Relaxed surfaces of TlGa2B3O9 (P-62c)

Miller indices refer to the conventional cell with roughly a = 4.7 Å, c = 15.2 Å. A slab's termination, or an adsorbate's site, needn't be the most stable one. Unless it was free, the lattice is the bulk crystal's, which may come from another functional.

A (10-14) slab (24 B, 16 Ga, 72 O and 8 Tl atoms), relaxed in r2SCAN+rVV10 with the first 50 atoms held:
120
Lattice="4.6649 0 0 0 22.1229 0 0 0 24.9338" pbc="T T F"
B 0 15.883 10.336
O 3.3 15.771 10.375
O 3.109 4.63 10.45
B 2.332 10.897 10.919
Ga 0 9.141 11.012
O 0.967 10.851 11.028
Tl 0 1.837 11.087
O 0.967 3.885 11.147
B 2.332 7.368 11.087
O 3.714 7.368 11.087
Tl 0 12.899 11.087
O 0.776 15.026 11.072
B 2.332 18.429 11.087
O 3.714 18.429 11.087
O 0.776 21.832 11.103
Ga 0 5.595 11.163
B 2.332 3.838 11.256
O 3.109 10.106 11.725
B 0 20.975 11.839
O 3.3 21.087 11.8
O 1.642 6.494 11.904
O 1.642 17.555 11.904
O 2.921 2.902 12.065
Ga 2.332 15.673 12.083
O 2.921 13.803 12.216
O 0.589 20.105 12.718
O 0.589 8.883 12.869
Ga 0 18.235 12.851
O 3.974 5.291 13.029
O 3.974 16.352 13.029
O 0.967 12.82 13.134
B 2.332 12.932 13.095
O 0.776 1.679 13.209
B 0 7.946 13.678
B 0 4.417 13.846
O 1.381 4.417 13.846
Ga 2.332 6.19 13.771
O 3.3 7.9 13.787
Tl 2.332 9.948 13.846
O 3.109 12.075 13.831
B 0 15.478 13.846
O 1.381 15.478 13.846
Tl 2.332 21.009 13.846
O 3.3 0.933 13.906
Ga 2.332 2.644 13.922
O 3.109 18.881 13.862
B 0 0.887 14.015
O 0.776 7.155 14.484
B 2.332 18.024 14.598
O 0.967 18.136 14.559
O 0.842 3.66 6.931
O 0.524 14.914 7.4
O 4.262 0.35 7.459
O 3.84 11.095 7.485
Ga 0.151 2.107 7.593
O 0.934 18.779 7.559
O 0.742 7.643 7.652
B 2.107 18.42 7.786
O 3.31 13.653 8.014
B 0.028 13.803 8.012
O 3.169 17.786 8.106
O 3.237 6.795 8.182
O 1.31 10.24 8.214
B 4.561 10.237 8.234
Tl 2.137 4.737 8.257
Ga 2.385 11.902 8.321
B 0.143 21.5 8.256
O 3.2 2.683 8.351
B 4.63 6.799 8.36
Tl 2.247 15.574 8.443
O 1.466 21.426 8.443
Ga 2.204 8.435 8.5
O 0.815 12.969 8.793
O 3.969 20.513 8.967
B 2.471 1.817 9.119
O 3.899 9.372 9.125
O 1.126 2.018 9.198
O 0.501 5.887 9.266
Ga 4.66 18.749 9.324
O 0.584 16.812 9.514
O 3.056 0.915 9.958
Ga 2.375 21.211 10.013
O 2.91 11.874 10.144
O 1.673 19.269 10.229
O 1.623 8.258 10.309
O 3.956 3.527 14.624
O 4.005 14.639 14.705
O 0.577 22.034 14.79
Ga 0.042 12.696 14.921
O 0.723 10.869 14.976
O 2.916 17.096 15.42
Ga 2.328 15.159 15.61
O 2.833 5.898 15.668
O 3.458 9.767 15.736
O 1.566 2.413 15.809
B 0.138 9.968 15.815
O 1.637 13.394 15.967
O 3.148 20.939 16.141
Ga 4.536 3.35 16.434
O 3.798 12.482 16.491
Tl 4.579 18.334 16.491
B 2.297 4.985 16.574
O 0.868 9.102 16.583
Ga 0.052 22.005 16.613
B 2.229 1.547 16.7
O 3.643 1.545 16.72
Tl 4.47 7.048 16.677
B 2.475 12.408 16.678
O 0.905 4.99 16.752
O 0.837 16.121 16.828
B 2.361 20.105 16.921
O 0.977 20.255 16.92
B 4.439 15.487 17.148
O 3.074 4.142 17.281
Ga 2.484 9.678 17.341
O 1.508 0.689 17.448
O 3.267 15.129 17.375
O 1.929 11.435 17.475
O 2.857 18.994 17.534
O 3.175 8.125 18.002

A (0001) slab (12 B, 8 Ga, 36 O and 4 Tl atoms), relaxed in r2SCAN+rVV10 with the first 22 atoms held:
60
Lattice="4.6649 0 0 0 8.0799 0 0 0 29.5091" pbc="T T F"
Tl 0 0 12.133
Tl 2.332 4.04 12.133
O 2.921 0.11 13.575
B 2.332 1.347 13.623
O 0.967 1.455 13.575
O 3.109 2.475 13.575
O 0.589 4.15 13.575
B 0 5.387 13.623
O 3.3 5.495 13.575
O 0.776 6.515 13.575
Ga 0 2.693 14.755
Ga 2.332 6.733 14.755
B 0 0 15.91
O 1.381 0 15.91
O 3.974 1.196 15.91
O 1.642 2.844 15.91
B 2.332 4.04 15.91
O 3.714 4.04 15.91
O 1.642 5.236 15.91
O 3.974 6.884 15.91
Ga 2.332 1.347 17.066
Ga 0 5.387 17.066
Ga 4.649 5.379 8.018
O 1.754 5.23 8.092
B 2.276 3.924 8.244
O 3.677 3.885 8.169
O 3.815 6.93 8.217
B 0.007 0.039 8.342
O 1.539 2.868 8.422
O 1.321 7.873 8.352
O 4.004 1.172 8.456
Ga 0.024 2.543 9.475
Ga 2.307 6.878 9.524
O 3.254 5.482 10.566
O 2.926 0.119 10.746
B 2.355 1.372 10.666
O 3.136 2.493 10.711
O 0.551 4.151 10.672
B 4.625 5.373 10.672
O 0.737 6.5 10.692
O 0.998 1.465 10.773
O 3.112 5.604 18.144
O 0.74 1.555 18.2
O 0.973 6.597 18.204
B 2.33 6.714 18.16
B 4.649 2.705 18.297
O 0.566 3.943 18.299
O 2.883 7.978 18.273
O 3.279 2.564 18.416
Tl 4.645 0.001 19.598
Tl 2.322 4.16 19.736
O 1.048 2.54 20.733
O 2.939 5.834 20.881
B 2.239 6.966 21.126
O 0.89 7.078 21.169
O 3.002 0.08 21.288
O 3.558 2.901 21.738
Ga 2.286 1.614 21.944
B 0.189 2.517 21.861
O 0.773 1.914 22.938

A (0001) slab (12 B, 8 Ga, 36 O and 4 Tl atoms), relaxed in r2SCAN+rVV10:
60
Lattice="4.6649 0 0 0 8.0799 0 0 0 29.5091" pbc="T T F"
O 2.562 7.399 7.154
Tl 4.412 8.046 7.744
B 2.278 6.409 8.133
O 0.965 6.46 8.543
O 0.97 1.469 8.568
O 3.409 2.129 8.572
O 3.169 5.59 8.642
B 0.053 2.566 8.668
O 0.571 3.765 8.798
Ga 4.655 5.274 9.723
Ga 2.331 1.578 9.986
O 1.433 0.095 10.907
O 3.986 7.009 10.858
B 0.038 0.09 10.965
O 4.028 1.3 11.035
O 3.704 4.101 11.035
B 2.331 4.155 11.024
O 1.628 5.322 10.989
O 1.648 2.943 11.094
Ga 2.365 6.815 12.06
Ga 4.661 2.803 12.205
B 0.011 5.508 13.243
O 0.778 6.642 13.234
O 2.936 0.186 13.277
B 2.351 1.419 13.295
O 0.986 1.546 13.34
O 3.308 5.602 13.282
O 3.137 2.542 13.393
O 0.592 4.264 13.358
Tl 0.013 0.096 14.738
Tl 2.345 4.136 14.771
O 0.804 6.582 16.116
O 2.925 0.224 16.151
O 0.976 1.562 16.227
O 0.604 4.226 16.232
B 0.018 5.458 16.214
O 3.319 5.586 16.169
B 2.343 1.469 16.266
O 3.111 2.602 16.275
Ga 2.329 6.843 17.304
Ga 0.033 2.775 17.449
O 3.981 6.983 18.415
O 1.371 0.061 18.474
B 4.663 0.116 18.485
O 3.96 1.282 18.52
B 2.37 4.129 18.544
O 1.696 5.34 18.475
O 3.765 4.135 18.602
O 1.654 2.969 18.651
Ga 4.664 5.618 19.524
Ga 2.322 1.234 19.786
O 2.903 7.805 20.711
B 2.385 6.606 20.841
O 0.836 1.55 20.867
O 3.303 5.509 20.941
O 1.077 6.169 20.937
O 3.298 2.42 20.966
B 4.61 2.369 21.376
Tl 2.08 4.006 21.765
O 0.23 3.359 22.355

A (10-14) slab (36 B, 24 Ga, 108 O and 12 Tl atoms), relaxed in r2SCAN+rVV10 with the first 62 atoms held:
180
Lattice="4.6649 0 0 0 22.1229 0 0 0 30.4521" pbc="T T F"
O 2.921 13.803 12.216
O 0.589 20.105 12.718
O 0.589 8.883 12.869
Ga 0 18.235 12.851
O 3.974 5.291 13.029
O 3.974 16.352 13.029
O 0.967 12.82 13.134
B 2.332 12.932 13.095
O 0.776 1.679 13.209
B 0 7.946 13.678
B 0 4.417 13.846
O 1.381 4.417 13.846
Ga 2.332 6.19 13.771
O 3.3 7.9 13.787
Tl 2.332 9.948 13.846
O 3.109 12.075 13.831
B 0 15.478 13.846
O 1.381 15.478 13.846
Tl 2.332 21.009 13.846
O 3.3 0.933 13.906
Ga 2.332 2.644 13.922
O 3.109 18.881 13.862
B 0 0.887 14.015
O 0.776 7.155 14.484
B 2.332 18.024 14.598
O 0.967 18.136 14.559
O 3.974 3.543 14.664
O 3.974 14.604 14.664
Ga 0 12.722 14.842
O 0.589 22.074 14.824
O 0.589 10.852 14.975
O 2.921 17.154 15.477
O 2.921 5.932 15.628
Ga 2.332 15.284 15.61
O 1.642 2.34 15.789
O 1.642 13.401 15.789
O 3.3 9.869 15.893
B 0 9.981 15.854
O 3.109 20.851 15.968
B 2.332 4.995 16.437
Ga 0 3.239 16.53
O 0.967 4.949 16.546
B 2.332 1.466 16.606
O 3.714 1.466 16.606
Tl 0 6.997 16.606
O 0.776 9.124 16.59
B 2.332 12.527 16.606
O 3.714 12.527 16.606
O 0.776 15.93 16.621
Tl 0 18.058 16.606
O 0.967 20.105 16.665
Ga 0 21.816 16.681
B 2.332 20.059 16.774
O 3.109 4.204 17.243
O 3.3 15.185 17.318
O 1.642 0.592 17.423
O 1.642 11.653 17.423
B 0 15.073 17.357
Ga 2.332 9.771 17.601
O 2.921 19.123 17.584
O 2.921 7.901 17.734
O 0.589 14.203 18.236
O 0.852 3.654 6.925
O 0.508 14.909 7.436
O 4.296 0.368 7.476
O 3.813 11.062 7.506
O 0.937 18.824 7.546
Ga 0.179 2.114 7.639
O 0.703 7.641 7.657
B 2.099 18.42 7.751
O 3.297 13.629 8.021
B 0.013 13.784 8.022
O 3.157 17.77 8.056
Tl 2.125 4.742 8.226
O 3.196 6.795 8.177
O 1.284 10.214 8.239
B 4.536 10.212 8.258
Ga 2.373 11.882 8.348
B 0.174 21.521 8.279
O 3.225 2.709 8.371
B 4.589 6.794 8.354
Tl 2.256 15.579 8.43
Ga 2.159 8.42 8.527
O 1.495 21.464 8.482
O 0.798 12.928 8.782
O 3.995 20.535 8.973
B 2.506 1.852 9.161
O 3.864 9.353 9.153
O 1.159 2.065 9.252
O 0.456 5.874 9.252
Ga 0.019 18.787 9.327
O 0.591 16.873 9.478
O 3.106 0.948 9.985
Ga 2.41 21.233 10.042
O 2.885 11.868 10.185
O 1.688 19.267 10.235
O 1.572 8.229 10.34
O 3.319 15.736 10.34
B 0.018 15.94 10.278
O 3.016 4.669 10.427
Ga 4.599 9.097 11.013
O 0.928 10.838 11.004
B 2.297 10.889 10.958
O 0.82 15.024 10.953
Ga 4.589 5.576 11.113
B 2.277 7.342 11.139
O 3.655 7.356 11.092
Tl 0.032 12.906 11.053
B 2.345 18.409 11.077
O 3.728 18.406 11.064
Tl 0.034 1.86 11.165
O 0.904 3.933 11.2
O 0.832 21.854 11.159
B 2.276 3.878 11.26
O 3.076 10.091 11.739
B 0.028 20.995 11.832
O 3.321 21.052 11.764
O 1.59 6.482 11.941
O 1.661 17.534 11.913
O 2.874 2.93 12.061
Ga 2.337 15.675 12.09
O 0.541 2.952 18.391
Ga 0.005 12.33 18.362
O 3.994 10.472 18.539
O 3.922 21.523 18.511
B 2.36 7.01 18.62
O 0.989 6.953 18.689
O 0.743 17.914 18.713
B 4.609 2.005 19.192
Ga 2.257 0.306 19.339
O 3.237 1.95 19.252
Tl 2.367 4.023 19.287
O 3.164 6.151 19.294
B 4.61 20.664 19.313
B 0.012 9.596 19.375
O 1.396 9.599 19.388
Tl 2.364 15.1 19.399
O 3.26 17.167 19.448
Ga 2.267 18.908 19.439
O 1.323 20.65 19.36
O 3.152 12.981 19.499
B 4.629 17.117 19.494
O 0.684 1.214 20.025
O 0.987 12.269 20.113
O 3.905 19.777 20.112
O 4.021 8.739 20.217
B 2.351 12.065 20.175
O 0.553 16.138 20.267
Ga 0.077 6.772 20.41
O 0.774 4.935 20.467
O 2.923 11.133 20.974
Ga 2.352 9.219 21.125
O 2.789 0.009 21.201
O 3.492 3.817 21.2
B 0.173 4.031 21.291
O 1.531 18.653 21.299
O 1.663 7.471 21.48
O 3.13 15.077 21.67
Ga 4.491 19.585 21.925
O 3.827 6.542 21.97
Tl 4.589 12.426 22.023
O 0.892 3.174 22.081
Ga 0.041 16.124 22.104
B 2.256 21.212 22.098
Tl 4.458 1.141 22.226
B 2.506 6.485 22.173
B 2.204 17.794 22.194
O 3.617 17.792 22.213
O 0.864 21.211 22.275
O 0.824 10.236 22.396
B 2.346 14.222 22.431
O 0.964 14.376 22.431
B 4.432 9.586 22.701
Ga 2.512 3.769 22.813
O 3.035 20.364 22.795
O 3.27 9.182 22.906
O 1.481 16.943 22.946
O 1.964 5.515 22.976
O 2.84 13.097 23.016
O 3.185 2.229 23.527
